Relaxed crystal structures

Fe11Si5 (Pm-3m), relaxed in OFR2:
{"group": "Pm-3m", "cell": {"a": 5.507}, "sites": [["Fe", "3c", 0, 0.5, 0.5], ["Fe", "8g", 0.2478, 0.2478, 0.2478], ["Si", "1a", 0, 0, 0], ["Si", "1b", 0.5, 0.5, 0.5], ["Si", "3d", 0.5, 0, 0]]}
